Relaxed structures from a DFT study of gaseous GaH2Et; name: ethyldihydridogallium

They can include metastable forms and fragments. An ion may have rearranged or come apart. Learned potentials proposed many of the starting structures.

The neutral form of GaH2Et (2 C, 1 Ga and 7 H atoms, singlet), relaxed in ωB97X-D3(BJ):
10
pbc="F F F"
Ga -1.229 -0.128 -1.15
H -1.528 -0.86 -2.508
H -2.317 0.831 -0.541
C 0.648 0.389 1.087
C 0.485 -0.399 -0.217
H 0.573 1.466 0.914
H -0.13 0.129 1.81
H 1.616 0.2 1.562
H 0.593 -1.476 -0.035
H 1.288 -0.152 -0.922

The cation of GaH2Et (2 C, 1 Ga and 7 H atoms, charge +1, doublet), relaxed in ωB97X-D3(BJ):
10
pbc="F F F"
Ga -1.417 -0.102 -1.236
H -1.227 -0.924 -2.516
H -2.205 0.808 -0.289
C 0.623 0.411 1.07
C 0.577 -0.413 -0.156
H 0.599 1.483 0.869
H -0.139 0.138 1.801
H 1.6 0.207 1.545
H 0.415 -1.491 -0.066
H 1.175 -0.116 -1.021

The anion of GaH2Et (2 C, 1 Ga and 7 H atoms, charge -1, doublet), relaxed in ωB97X-D3(BJ):
10
pbc="F F F"
Ga -1.447 -0.297 -0.94
H -1.574 -1.011 -2.392
H -1.964 1.244 -0.969
C 0.638 0.319 1.131
C 0.455 -0.396 -0.209
H 0.339 1.371 1.054
H 0.002 -0.131 1.901
H 1.674 0.297 1.504
H 0.756 -1.447 -0.12
H 1.121 0.052 -0.96
